Relaxed structures from a DFT study of Bi on Cl's site in free-standing monolayer BiOCl

They can include metastable forms and reference structures, such as a clean host or a free molecule. Learned potentials proposed many of the starting structures, and made any amorphous part.

A slab (Bi51Cl49O50, net moment 2 μB), relaxed in HSE06:
150
Lattice="19.2772 0 0 0 19.2772 0 0 0 21" pbc="T T F"
Cl 0.004 0.006 7.368
Cl 3.852 0.004 7.368
Cl 7.716 0.002 7.366
Cl 11.569 -0.001 7.373
Cl 15.418 0.005 7.368
Cl 0.002 3.854 7.37
Cl 3.849 3.852 7.368
Cl 7.715 3.852 7.367
Cl 11.566 3.857 7.374
Cl 15.417 3.855 7.368
Cl -0.001 7.715 7.368
Cl 3.85 7.715 7.368
Cl 7.71 7.71 7.375
Cl 11.566 7.71 7.373
Cl 15.421 7.712 7.376
Cl 3.856 11.563 7.373
Cl 7.712 11.563 7.373
Cl 11.568 11.566 7.373
Cl 15.422 11.567 7.373
Cl 19.274 11.567 7.373
Cl 0.004 15.417 7.367
Cl 3.854 15.416 7.366
Cl 7.713 15.42 7.374
Cl 11.569 15.421 7.373
Cl 15.423 15.424 7.375
Bi 1.928 1.927 8.732
Bi 5.8 1.93 8.762
Bi 9.641 1.931 8.771
Bi 13.491 1.925 8.771
Bi 17.333 1.926 8.763
Bi 1.93 5.799 8.762
Bi 5.78 5.78 8.776
Bi 9.641 5.786 8.771
Bi 13.495 5.782 8.771
Bi 17.357 5.777 8.776
Bi 1.932 9.642 8.771
Bi 5.786 9.641 8.771
Bi 9.639 9.64 8.771
Bi 13.496 9.637 8.771
Bi 17.351 9.637 8.771
Bi 1.924 13.492 8.771
Bi 5.782 13.495 8.77
Bi 9.637 13.496 8.771
Bi 13.493 13.493 8.771
Bi 17.347 13.491 8.771
Bi 1.926 17.333 8.762
Bi 13.491 17.347 8.771
Bi 5.777 17.356 8.774
Bi 9.637 17.351 8.77
Bi 17.352 17.353 8.776
O 1.927 0.006 10.014
O 5.793 0.007 10.021
O 9.639 -0.002 10.028
O 13.494 -0.001 10.028
O 17.338 0.007 10.021
O 0.006 1.927 10.015
O 3.85 1.929 10.014
O 7.714 1.927 10.027
O 11.566 1.928 10.03
O 15.418 1.928 10.027
O 1.928 3.85 10.016
O 5.794 3.849 10.021
O 17.339 3.849 10.022
O 9.638 3.857 10.027
O 13.494 3.858 10.028
O 0.006 5.794 10.021
O 3.848 5.795 10.021
O 7.71 5.784 10.03
O 11.566 5.785 10.028
O 15.422 5.783 10.03
O 1.927 7.715 10.027
O 5.783 7.71 10.03
O 9.638 7.711 10.029
O 13.495 7.711 10.03
O 17.349 7.71 10.03
O 3.856 9.638 10.027
O 7.711 9.637 10.029
O 11.567 9.638 10.029
O 15.422 9.637 10.03
O 19.275 9.639 10.028
O 1.927 11.566 10.03
O 5.785 11.565 10.028
O 9.639 11.566 10.028
O 13.495 11.566 10.028
O 17.347 11.567 10.027
O -0.002 13.494 10.027
O 3.857 13.493 10.028
O 7.711 13.495 10.029
O 11.567 13.494 10.028
O 15.422 13.495 10.03
O 1.928 15.418 10.027
O 5.784 15.422 10.029
O 9.638 15.421 10.029
O 13.495 15.422 10.029
O 17.349 15.423 10.03
O 0.007 17.339 10.021
O 3.849 17.34 10.021
O 7.71 17.349 10.029
O 11.567 17.347 10.028
O 15.423 17.35 10.03
Bi 0.028 0.027 11.281
Bi 3.831 0.025 11.28
Bi 11.565 0 11.288
Bi 0.027 3.828 11.283
Bi 3.827 3.826 11.282
Bi 7.707 3.862 11.28
Bi 11.567 3.855 11.288
Bi 15.425 3.858 11.28
Bi -0.001 7.708 11.28
Bi 3.862 7.707 11.28
Bi 7.714 7.714 11.288
Bi 11.568 7.711 11.287
Bi 15.422 7.711 11.287
Bi 0.001 11.565 11.288
Bi 3.855 11.568 11.288
Bi 7.71 11.569 11.287
Bi 11.566 11.566 11.285
Bi 15.423 11.565 11.286
Bi 3.858 15.425 11.281
Bi 7.71 15.422 11.286
Bi 11.564 15.423 11.287
Bi 15.419 15.419 11.288
Bi 19.27 15.425 11.281
Bi 7.709 19.275 11.281
Bi 15.425 19.271 11.281
Cl 5.765 1.928 12.696
Cl 9.646 1.926 12.683
Cl 13.488 1.93 12.683
Cl 17.366 1.93 12.696
Cl 1.925 5.768 12.696
Cl 5.773 5.774 12.68
Cl 9.638 5.784 12.684
Cl 13.493 5.786 12.684
Cl 17.357 5.774 12.68
Cl 1.924 9.645 12.683
Cl 5.783 9.637 12.685
Cl 9.638 9.636 12.685
Cl 13.495 9.638 12.685
Cl 17.346 9.64 12.684
Cl 1.929 13.486 12.683
Cl 5.785 13.491 12.684
Cl 9.639 13.493 12.684
Cl 13.497 13.496 12.685
Cl 17.348 13.495 12.684
Cl 9.641 17.348 12.684
Cl 13.495 17.35 12.685
Cl 1.928 17.369 12.696
Cl 5.776 17.356 12.681
Cl 17.359 17.359 12.681
Bi 1.927 1.928 13.634

A slab (Bi51Cl49O50, net moment 2 μB), relaxed in HSE06:
150
Lattice="19.2772 0 0 0 19.2772 0 0 0 21" pbc="T T F"
Cl 0.003 0.002 7.368
Cl 3.855 0.003 7.367
Cl 7.716 0.003 7.37
Cl 15.416 0.002 7.37
Cl 0.003 3.851 7.367
Cl 3.852 3.852 7.367
Cl 7.716 3.854 7.37
Cl 11.566 3.86 7.377
Cl 15.416 3.852 7.37
Cl 0.003 7.715 7.369
Cl 3.852 7.714 7.37
Cl 7.709 7.709 7.378
Cl 11.566 7.71 7.377
Cl 15.423 7.71 7.378
Cl 3.86 11.566 7.377
Cl 7.71 11.565 7.377
Cl 11.566 11.566 7.378
Cl 15.422 11.566 7.377
Cl 19.273 11.566 7.377
Cl 0.003 15.416 7.37
Cl 3.853 15.416 7.37
Cl 7.71 15.422 7.379
Cl 11.566 15.422 7.377
Cl 15.422 15.422 7.379
Cl 11.565 19.273 7.377
Bi 1.928 1.93 8.729
Bi 5.799 1.927 8.763
Bi 9.64 1.927 8.775
Bi 13.493 1.928 8.774
Bi 17.333 1.928 8.763
Bi 1.929 5.8 8.762
Bi 5.782 5.781 8.775
Bi 9.641 5.784 8.774
Bi 13.492 5.784 8.774
Bi 17.354 5.781 8.776
Bi 1.928 9.641 8.774
Bi 5.784 9.642 8.774
Bi 9.639 9.639 8.776
Bi 13.494 9.639 8.776
Bi 17.348 9.642 8.774
Bi 1.928 13.493 8.775
Bi 5.784 13.493 8.774
Bi 9.639 13.494 8.776
Bi 13.494 13.494 8.776
Bi 17.349 13.493 8.774
Bi 1.927 17.334 8.764
Bi 9.64 17.349 8.774
Bi 13.492 17.349 8.774
Bi 5.778 17.354 8.777
Bi 17.354 17.355 8.777
O 1.928 0.007 10.013
O 5.795 0.008 10.022
O 17.338 0.008 10.022
O 0.007 1.928 10.012
O 3.849 1.928 10.013
O 7.717 1.929 10.029
O 11.566 1.928 10.034
O 15.416 1.928 10.028
O 1.928 3.849 10.012
O 5.793 3.849 10.023
O 17.339 3.848 10.022
O 9.639 3.858 10.031
O 13.494 3.858 10.031
O 0.007 5.793 10.022
O 3.848 5.793 10.022
O 7.71 5.784 10.032
O 11.567 5.785 10.031
O 15.423 5.784 10.033
O 1.928 7.716 10.028
O 5.783 7.71 10.032
O 9.638 7.711 10.033
O 13.495 7.711 10.033
O 17.349 7.71 10.032
O 3.858 9.639 10.031
O 7.711 9.638 10.033
O 11.566 9.638 10.032
O 15.422 9.638 10.033
O 19.275 9.639 10.031
O 1.928 11.566 10.033
O 5.785 11.566 10.031
O 9.638 11.566 10.032
O 13.494 11.566 10.032
O 17.348 11.566 10.031
O 3.858 13.494 10.031
O 7.711 13.494 10.033
O 11.566 13.494 10.033
O 15.421 13.494 10.033
O 19.274 13.494 10.031
O 1.928 15.415 10.029
O 5.784 15.423 10.033
O 9.638 15.421 10.033
O 13.494 15.421 10.033
O 17.348 15.423 10.033
O 0.008 17.338 10.022
O 3.848 17.338 10.023
O 7.71 17.349 10.033
O 11.566 17.348 10.031
O 15.423 17.349 10.033
O 9.638 19.275 10.031
O 13.494 19.275 10.031
Bi 0.03 0.032 11.283
Bi 3.826 0.03 11.281
Bi 11.567 0 11.291
Bi 0.026 3.831 11.278
Bi 3.833 3.833 11.277
Bi 7.71 3.86 11.283
Bi 11.567 3.854 11.292
Bi 15.425 3.861 11.283
Bi 3.86 7.71 11.283
Bi 7.712 7.711 11.29
Bi 11.566 7.711 11.291
Bi 15.422 7.712 11.29
Bi 19.273 7.71 11.283
Bi 0 11.568 11.291
Bi 3.855 11.568 11.291
Bi 7.711 11.567 11.291
Bi 11.567 11.567 11.291
Bi 15.422 11.567 11.291
Bi 3.86 15.426 11.283
Bi 7.711 15.422 11.29
Bi 11.566 15.422 11.291
Bi 15.422 15.422 11.29
Bi 19.273 15.426 11.283
Bi 7.708 19.273 11.283
Bi 15.425 19.273 11.283
Cl 5.765 1.927 12.696
Cl 9.645 1.929 12.687
Cl 13.486 1.927 12.687
Cl 17.368 1.926 12.696
Cl 1.927 5.765 12.696
Cl 5.774 5.775 12.684
Cl 9.639 5.786 12.688
Cl 13.494 5.786 12.688
Cl 17.356 5.775 12.684
Cl 1.928 9.644 12.686
Cl 5.785 9.638 12.688
Cl 9.639 9.639 12.688
Cl 13.493 9.639 12.688
Cl 17.347 9.638 12.688
Cl 1.928 13.485 12.687
Cl 5.786 13.492 12.688
Cl 9.64 13.492 12.688
Cl 13.493 13.492 12.688
Cl 17.346 13.492 12.688
Cl 9.639 17.346 12.688
Cl 13.492 17.347 12.688
Cl 1.928 17.367 12.697
Cl 5.777 17.355 12.686
Cl 17.355 17.355 12.685
Bi 1.925 1.92 13.633

A slab (Bi51Cl49O50, net moment 2 μB), relaxed in HSE06:
150
Lattice="19.2772 0 0 0 19.2772 0 0 0 21" pbc="T T F"
Cl 15.387 0.04 7.338
Cl 0.042 15.388 7.338
Cl 3.866 0.037 7.394
Cl 7.701 0.013 7.37
Cl 11.561 0.01 7.366
Cl 3.84 3.84 7.384
Cl 0.037 3.865 7.393
Cl 7.7 3.855 7.367
Cl 11.563 3.863 7.364
Cl 15.424 3.874 7.373
Cl 0.014 7.7 7.369
Cl 3.855 7.698 7.366
Cl 7.699 7.699 7.358
Cl 11.562 7.708 7.359
Cl 15.43 7.702 7.363
Cl 0.011 11.561 7.365
Cl 3.863 11.562 7.365
Cl 7.707 11.562 7.359
Cl 11.554 11.554 7.357
Cl 15.421 11.554 7.359
Cl 3.874 15.425 7.374
Cl 7.703 15.43 7.364
Cl 11.555 15.42 7.359
Cl 15.391 15.39 7.363
Cl 19.268 19.268 7.398
Bi 1.947 1.947 8.789
Bi 5.791 1.924 8.76
Bi 9.649 1.928 8.762
Bi 13.505 1.92 8.759
Bi 17.34 1.879 8.797
Bi 1.925 5.791 8.759
Bi 5.805 5.805 8.755
Bi 9.647 5.784 8.761
Bi 13.49 5.786 8.758
Bi 17.334 5.781 8.758
Bi 1.928 9.649 8.762
Bi 5.785 9.647 8.762
Bi 9.64 9.64 8.759
Bi 13.49 9.641 8.759
Bi 17.349 9.645 8.76
Bi 1.92 13.506 8.76
Bi 5.786 13.49 8.759
Bi 9.641 13.49 8.759
Bi 13.495 13.495 8.753
Bi 17.338 13.504 8.76
Bi 1.879 17.339 8.797
Bi 5.781 17.334 8.759
Bi 9.645 17.35 8.76
Bi 13.504 17.338 8.76
Bi 17.38 17.381 8.795
O 5.794 0.005 10.023
O 9.644 0.001 10.019
O 13.503 0.001 10.012
O 3.857 1.936 10.048
O 7.717 1.932 10.024
O 11.569 1.931 10.021
O 15.414 1.957 10.033
O 1.936 3.857 10.048
O 5.786 3.864 10.027
O 9.641 3.858 10.019
O 13.49 3.869 10.025
O 17.35 3.871 10.043
O 0.005 5.794 10.022
O 3.864 5.785 10.027
O 7.712 5.784 10.018
O 11.564 5.79 10.018
O 15.419 5.786 10.02
O 1.932 7.716 10.023
O 5.784 7.711 10.018
O 9.634 7.71 10.019
O 13.495 7.714 10.02
O 17.351 7.713 10.019
O 0.002 9.645 10.019
O 3.858 9.641 10.019
O 7.71 9.634 10.019
O 11.561 9.633 10.013
O 15.424 9.637 10.014
O 1.931 11.569 10.021
O 5.79 11.564 10.018
O 9.633 11.561 10.013
O 13.485 11.556 10.017
O 17.35 11.57 10.016
O 0.001 13.503 10.012
O 3.869 13.49 10.026
O 7.714 13.495 10.02
O 11.556 13.485 10.017
O 15.409 13.477 10.011
O 1.957 15.415 10.034
O 5.786 15.419 10.021
O 9.637 15.424 10.014
O 13.477 15.408 10.011
O 17.322 15.4 10.036
O 19.275 17.246 9.973
O 3.871 17.35 10.044
O 11.57 17.35 10.016
O 15.4 17.322 10.036
O 7.713 17.351 10.02
O 17.245 19.275 9.972
O 1.945 0.011 10.085
O 0.01 1.945 10.084
Bi 7.74 -0.001 11.279
Bi 11.591 -0.001 11.273
Bi 3.905 3.905 11.256
Bi 7.732 3.855 11.28
Bi 11.574 3.853 11.282
Bi 15.401 3.862 11.278
Bi 19.247 3.916 11.267
Bi -0.001 7.74 11.279
Bi 3.855 7.732 11.28
Bi 7.718 7.718 11.276
Bi 11.568 7.713 11.276
Bi 15.421 7.722 11.273
Bi -0.001 11.591 11.273
Bi 3.854 11.574 11.282
Bi 7.713 11.568 11.276
Bi 11.567 11.567 11.274
Bi 15.419 11.572 11.273
Bi 3.862 15.4 11.279
Bi 7.722 15.421 11.273
Bi 11.572 15.419 11.274
Bi 15.419 15.419 11.291
Bi 19.25 15.456 11.269
Bi 3.915 19.248 11.268
Bi 15.456 19.251 11.269
Bi 0.2 0.199 11.507
Cl 5.796 1.935 12.705
Cl 9.636 1.932 12.678
Cl 17.358 1.911 12.719
Cl 13.467 1.955 12.68
Cl 1.934 5.796 12.704
Cl 5.768 5.768 12.685
Cl 9.632 5.783 12.679
Cl 13.487 5.791 12.681
Cl 17.371 5.788 12.69
Cl 1.931 9.635 12.678
Cl 5.782 9.631 12.679
Cl 9.63 9.63 12.676
Cl 13.491 9.63 12.675
Cl 17.355 9.633 12.674
Cl 1.955 13.466 12.681
Cl 5.791 13.487 12.681
Cl 9.63 13.49 12.675
Cl 13.469 13.469 12.677
Cl 17.33 13.461 12.679
Cl 13.462 17.33 12.679
Cl 17.288 17.288 12.684
Cl 1.911 17.359 12.72
Cl 5.789 17.371 12.691
Cl 9.633 17.355 12.674
Bi 1.859 1.858 13.662

A slab (Bi51Cl49O50, charge -1, net moment 1 μB), relaxed in HSE06:
150
Lattice="19.2772 0 0 0 19.2772 0 0 0 21" pbc="T T F"
Cl 7.755 0.039 7.4
Cl 11.57 0.001 7.433
Cl 15.379 3.816 7.4
Cl 7.711 3.866 7.446
Cl 11.564 3.855 7.433
Cl 3.866 7.712 7.445
Cl 7.698 7.697 7.431
Cl 11.557 7.71 7.417
Cl 15.392 7.741 7.422
Cl 0.038 7.755 7.399
Cl 0 11.57 7.432
Cl 3.856 11.565 7.431
Cl 7.71 11.558 7.416
Cl 11.566 11.568 7.41
Cl 15.421 11.577 7.416
Cl 3.816 15.379 7.399
Cl 7.742 15.394 7.422
Cl 11.576 15.423 7.417
Cl 15.435 15.436 7.431
Cl 19.265 15.421 7.444
Cl 15.421 19.266 7.446
Cl 0.029 0.03 7.488
Cl 3.851 0.003 7.479
Cl 3.824 3.824 7.488
Cl 0.002 3.851 7.479
Bi 9.633 1.919 8.843
Bi 13.5 1.937 8.843
Bi 9.646 5.783 8.837
Bi 13.504 5.794 8.839
Bi 1.918 9.632 8.841
Bi 5.782 9.646 8.836
Bi 9.643 9.643 8.833
Bi 13.496 9.637 8.826
Bi 17.338 9.629 8.838
Bi 1.937 13.501 8.84
Bi 5.795 13.504 8.838
Bi 9.637 13.497 8.826
Bi 13.49 13.49 8.833
Bi 17.351 13.488 8.836
Bi 9.629 17.339 8.84
Bi 13.488 17.352 8.837
Bi 1.929 1.928 8.913
Bi 5.794 1.881 8.89
Bi 17.34 1.976 8.889
Bi 1.88 5.794 8.889
Bi 5.781 5.78 8.852
Bi 17.381 5.752 8.883
Bi 1.977 17.34 8.888
Bi 5.753 17.382 8.883
Bi 17.353 17.354 8.851
O 3.864 17.231 10.05
O 9.631 -0.002 10.089
O 11.567 1.929 10.103
O 15.404 1.902 10.12
O 7.729 1.955 10.12
O 5.794 3.863 10.131
O 9.649 3.871 10.106
O 13.503 3.859 10.089
O 17.231 3.864 10.05
O 3.862 5.794 10.131
O 7.714 5.785 10.102
O 11.573 5.79 10.092
O 15.398 5.817 10.116
O 19.269 5.902 10.051
O 1.954 7.73 10.118
O 5.784 7.714 10.101
O 9.637 7.713 10.09
O 13.479 7.726 10.086
O 17.317 7.736 10.116
O 3.871 9.65 10.104
O 7.712 9.637 10.09
O 11.561 9.643 10.085
O 19.275 9.631 10.087
O 15.407 9.654 10.085
O 1.928 11.567 10.102
O 5.79 11.574 10.09
O 9.643 11.561 10.085
O 13.49 11.572 10.084
O 17.343 11.56 10.091
O 3.858 13.503 10.087
O 7.726 13.479 10.085
O 11.572 13.49 10.085
O 15.42 13.496 10.09
O 19.262 13.484 10.103
O 1.901 15.403 10.117
O 5.816 15.398 10.116
O 9.654 15.407 10.085
O 13.495 15.421 10.091
O 17.348 15.419 10.101
O 7.736 17.317 10.116
O 11.56 17.344 10.092
O 15.419 17.348 10.101
O 19.271 17.339 10.13
O 5.902 19.269 10.05
O 13.484 19.263 10.105
O 17.339 19.27 10.131
O 3.86 1.938 10.184
O 19.274 1.919 10.184
O 1.937 3.86 10.185
O 1.919 19.273 10.184
Bi 15.451 3.884 11.347
Bi 7.72 7.721 11.348
Bi 11.572 7.714 11.346
Bi 19.249 7.682 11.346
Bi 7.713 11.572 11.346
Bi 11.567 11.567 11.342
Bi 15.42 11.562 11.345
Bi 11.562 15.42 11.347
Bi 15.414 15.413 11.348
Bi 3.884 15.451 11.346
Bi 7.682 19.249 11.347
Bi 11.548 0.002 11.355
Bi 3.909 3.911 11.372
Bi 7.75 3.865 11.36
Bi 11.585 3.855 11.355
Bi 15.416 7.718 11.369
Bi 3.865 7.75 11.358
Bi 0.001 11.549 11.353
Bi 3.853 11.585 11.352
Bi 7.717 15.415 11.369
Bi 19.269 15.383 11.358
Bi 19.224 19.223 11.372
Bi 15.384 19.27 11.359
Bi 3.648 0.209 11.647
Bi 0.209 3.647 11.648
Cl 5.793 1.898 12.815
Cl 13.464 1.902 12.773
Cl 9.671 1.953 12.773
Cl 17.339 1.955 12.816
Cl 1.899 5.791 12.818
Cl 5.789 5.791 12.799
Cl 9.645 5.793 12.768
Cl 13.461 5.814 12.773
Cl 17.27 5.866 12.785
Cl 5.794 9.645 12.768
Cl 9.636 9.637 12.762
Cl 1.953 9.671 12.772
Cl 13.471 9.663 12.766
Cl 17.32 9.675 12.772
Cl 1.902 13.464 12.772
Cl 5.813 13.461 12.772
Cl 9.662 13.471 12.766
Cl 13.496 13.497 12.762
Cl 17.338 13.488 12.767
Cl 1.954 17.34 12.817
Cl 5.864 17.268 12.785
Cl 9.674 17.32 12.773
Cl 13.488 17.338 12.768
Cl 17.342 17.341 12.799
Bi 1.928 1.927 13.601

A slab (Bi51Cl49O50, charge -1, net moment 1 μB), relaxed in HSE06:
150
Lattice="19.2772 0 0 0 19.2772 0 0 0 21" pbc="T T F"
Cl 11.567 0.005 7.433
Cl 15.377 0.042 7.399
Cl 7.752 3.818 7.4
Cl 11.57 3.858 7.433
Cl 15.422 3.869 7.446
Cl 7.738 7.739 7.424
Cl 11.576 7.711 7.417
Cl 15.439 7.701 7.431
Cl 19.267 7.712 7.446
Cl 3.817 7.751 7.401
Cl 0.005 11.565 7.433
Cl 3.857 11.569 7.433
Cl 7.71 11.575 7.417
Cl 11.566 11.566 7.409
Cl 15.424 11.557 7.416
Cl 0.041 15.376 7.398
Cl 3.869 15.422 7.446
Cl 7.701 15.438 7.431
Cl 11.558 15.424 7.416
Cl 15.391 15.391 7.421
Cl 7.713 19.267 7.445
Cl 0.003 0.004 7.48
Cl 3.827 0.033 7.488
Cl 0.031 3.829 7.489
Cl 3.849 3.85 7.481
Bi 9.637 1.94 8.843
Bi 13.504 1.92 8.841
Bi 9.634 5.797 8.84
Bi 13.491 5.783 8.837
Bi 1.94 9.638 8.843
Bi 5.797 9.634 8.84
Bi 9.64 9.64 8.827
Bi 13.492 9.646 8.833
Bi 17.352 9.646 8.836
Bi 1.92 13.505 8.841
Bi 5.783 13.492 8.837
Bi 9.645 13.493 8.833
Bi 13.499 13.499 8.825
Bi 17.341 13.505 8.838
Bi 13.505 17.341 8.838
Bi 9.645 17.352 8.836
Bi 1.932 1.93 8.914
Bi 17.343 1.883 8.891
Bi 5.797 1.98 8.89
Bi 1.98 5.798 8.89
Bi 5.759 5.758 8.888
Bi 17.358 5.783 8.852
Bi 1.883 17.344 8.891
Bi 5.782 17.358 8.852
Bi 17.383 17.382 8.882
O 19.27 17.23 10.047
O 17.231 19.27 10.048
O 13.505 -0.001 10.088
O 7.731 1.903 10.12
O 11.569 1.93 10.103
O 15.406 1.957 10.119
O 5.904 3.865 10.054
O 9.633 3.86 10.089
O 13.486 3.873 10.104
O 17.342 3.865 10.131
O 7.737 5.818 10.118
O 11.562 5.792 10.092
O 15.421 5.788 10.102
O 19.272 5.796 10.13
O 3.865 5.903 10.055
O 1.904 7.731 10.121
O 5.818 7.737 10.118
O 9.655 7.727 10.087
O 13.498 7.715 10.091
O 17.351 7.718 10.101
O 3.86 9.633 10.089
O 11.573 9.644 10.085
O 15.422 9.639 10.09
O 7.727 9.655 10.087
O 19.265 9.652 10.105
O 1.93 11.569 10.103
O 5.792 11.562 10.092
O 9.644 11.573 10.085
O 13.491 11.562 10.084
O 17.346 11.576 10.092
O -0.001 13.505 10.088
O 3.873 13.486 10.104
O 7.715 13.498 10.091
O 11.562 13.491 10.084
O 15.408 13.48 10.084
O 1.957 15.406 10.119
O 5.788 15.421 10.102
O 9.639 15.422 10.09
O 13.48 15.408 10.084
O 17.318 15.398 10.115
O 3.864 17.342 10.131
O 11.576 17.346 10.092
O 15.398 17.318 10.115
O 7.718 17.351 10.101
O 5.796 19.272 10.131
O 9.652 19.266 10.105
O 3.861 1.92 10.183
O 19.274 1.94 10.188
O 1.919 3.861 10.185
O 1.938 19.275 10.186
Bi 7.685 3.886 11.35
Bi 3.886 7.684 11.35
Bi 11.565 7.716 11.347
Bi 15.414 7.722 11.348
Bi 7.716 11.565 11.347
Bi 11.569 11.569 11.342
Bi 15.422 11.575 11.346
Bi 7.722 15.414 11.348
Bi 11.574 15.422 11.345
Bi 19.251 15.454 11.346
Bi 15.455 19.251 11.346
Bi 11.587 0.002 11.354
Bi 11.552 3.855 11.354
Bi 15.385 3.867 11.359
Bi 19.225 3.913 11.373
Bi 7.721 7.721 11.37
Bi 19.271 7.754 11.359
Bi 0.002 11.587 11.354
Bi 3.855 11.552 11.354
Bi 3.867 15.385 11.359
Bi 15.419 15.419 11.369
Bi 3.914 19.225 11.374
Bi 7.754 19.272 11.359
Bi 3.653 3.655 11.643
Bi 0.216 0.217 11.655
Cl 9.673 1.904 12.774
Cl 17.342 1.904 12.819
Cl 5.795 1.959 12.817
Cl 13.465 1.957 12.772
Cl 1.96 5.796 12.818
Cl 9.675 5.815 12.774
Cl 13.491 5.797 12.768
Cl 17.344 5.794 12.799
Cl 5.862 5.862 12.787
Cl 13.498 9.637 12.763
Cl 17.343 9.649 12.768
Cl 1.903 9.673 12.773
Cl 5.814 9.674 12.773
Cl 9.663 9.663 12.767
Cl 1.957 13.465 12.773
Cl 5.797 13.49 12.769
Cl 9.637 13.498 12.763
Cl 13.471 13.471 12.766
Cl 17.321 13.46 12.772
Cl 1.904 17.342 12.817
Cl 5.793 17.345 12.799
Cl 9.65 17.343 12.768
Cl 13.461 17.321 12.772
Cl 17.266 17.266 12.784
Bi 1.939 1.936 13.602

A slab (Bi51Cl49O50, charge -2), relaxed in HSE06:
150
Lattice="19.2772 0 0 0 19.2772 0 0 0 21" pbc="T T F"
Cl 7.75 0.014 7.479
Cl 15.389 0.015 7.482
Cl 7.751 3.838 7.479
Cl 15.384 3.838 7.479
Cl 11.566 3.858 7.491
Cl 0.014 7.749 7.48
Cl 7.727 7.727 7.49
Cl 11.565 7.713 7.473
Cl 15.403 7.73 7.489
Cl 3.838 7.751 7.479
Cl 3.858 11.566 7.491
Cl 7.713 11.565 7.473
Cl 11.568 11.568 7.464
Cl 15.42 11.57 7.473
Cl 19.273 11.568 7.491
Cl 0.015 15.388 7.483
Cl 3.838 15.383 7.479
Cl 7.73 15.403 7.489
Cl 11.57 15.42 7.473
Cl 15.411 15.41 7.491
Cl 11.569 19.273 7.491
Cl 0.031 0.031 7.562
Cl 3.829 0.025 7.561
Cl 0.025 3.829 7.56
Cl 3.827 3.827 7.563
Bi 9.632 1.928 8.917
Bi 13.498 1.928 8.917
Bi 9.633 5.79 8.912
Bi 13.502 5.789 8.912
Bi 1.928 9.632 8.917
Bi 5.79 9.633 8.912
Bi 9.64 9.639 8.902
Bi 13.497 9.636 8.903
Bi 17.344 9.63 8.913
Bi 1.928 13.498 8.917
Bi 5.789 13.502 8.912
Bi 9.637 13.497 8.902
Bi 13.494 13.494 8.902
Bi 17.344 13.499 8.913
Bi 9.63 17.344 8.913
Bi 13.498 17.344 8.913
Bi 1.928 1.928 9.001
Bi 5.803 1.93 8.991
Bi 17.327 1.928 8.985
Bi 5.738 5.738 8.974
Bi 17.398 5.736 8.972
Bi 1.93 5.803 8.99
Bi 1.928 17.327 8.985
Bi 5.735 17.399 8.972
Bi 17.392 17.391 8.974
O 5.874 0.001 10.165
O 17.266 0.004 10.173
O 7.746 1.926 10.201
O 11.566 1.928 10.179
O 15.387 1.926 10.2
O 5.877 3.854 10.166
O 9.641 3.868 10.167
O 13.491 3.867 10.166
O 17.258 3.852 10.164
O 7.729 5.807 10.191
O 11.566 5.793 10.162
O 15.404 5.806 10.189
O 0.002 5.874 10.166
O 3.853 5.878 10.165
O 1.926 7.746 10.201
O 5.807 7.729 10.191
O 9.648 7.723 10.159
O 13.486 7.721 10.159
O 17.326 7.729 10.189
O 3.868 9.641 10.167
O 7.723 9.648 10.159
O 11.567 9.645 10.155
O 15.411 9.647 10.16
O 19.264 9.641 10.167
O 1.928 11.566 10.179
O 5.793 11.566 10.162
O 9.645 11.567 10.155
O 13.49 11.568 10.155
O 17.339 11.566 10.163
O 3.867 13.491 10.166
O 7.722 13.485 10.159
O 11.568 13.49 10.154
O 15.412 13.488 10.161
O 19.264 13.49 10.168
O 1.926 15.387 10.2
O 5.806 15.404 10.189
O 9.647 15.411 10.16
O 13.488 15.412 10.161
O 17.329 15.407 10.19
O 0.004 17.266 10.173
O 3.852 17.258 10.164
O 7.729 17.326 10.189
O 11.567 17.339 10.163
O 15.407 17.329 10.19
O 9.641 19.264 10.167
O 13.49 19.264 10.168
O 3.864 1.927 10.286
O 19.266 1.927 10.28
O 1.927 3.865 10.285
O 1.927 19.266 10.28
Bi 11.565 0.001 11.427
Bi 7.707 3.883 11.423
Bi 11.565 3.855 11.427
Bi 15.424 3.877 11.421
Bi 3.883 7.707 11.422
Bi 7.721 7.721 11.435
Bi 11.569 7.712 11.416
Bi 15.418 7.714 11.436
Bi 19.255 7.708 11.422
Bi 0.001 11.565 11.427
Bi 3.855 11.565 11.426
Bi 7.712 11.569 11.416
Bi 11.566 11.567 11.41
Bi 15.421 11.564 11.417
Bi 3.878 15.424 11.421
Bi 7.714 15.418 11.436
Bi 11.564 15.421 11.417
Bi 15.412 15.413 11.434
Bi 19.253 15.422 11.424
Bi 7.707 19.255 11.422
Bi 15.422 19.252 11.424
Bi 0.117 0.117 11.653
Bi 3.715 0.132 11.675
Bi 0.131 3.716 11.673
Bi 3.716 3.717 11.685
Cl 5.81 1.926 12.902
Cl 9.691 1.927 12.862
Cl 13.443 1.927 12.861
Cl 17.322 1.929 12.903
Cl 1.927 5.809 12.903
Cl 9.672 5.815 12.859
Cl 13.46 5.816 12.859
Cl 5.854 5.853 12.894
Cl 17.273 5.857 12.888
Cl 1.927 9.691 12.862
Cl 5.815 9.672 12.859
Cl 9.655 9.655 12.852
Cl 13.477 9.657 12.852
Cl 17.316 9.672 12.859
Cl 1.927 13.443 12.861
Cl 5.816 13.46 12.859
Cl 9.657 13.477 12.852
Cl 13.481 13.481 12.853
Cl 17.32 13.464 12.859
Cl 1.929 17.322 12.903
Cl 5.858 17.272 12.888
Cl 9.673 17.316 12.859
Cl 13.464 17.32 12.859
Cl 17.288 17.288 12.894
Bi 1.924 1.925 13.536
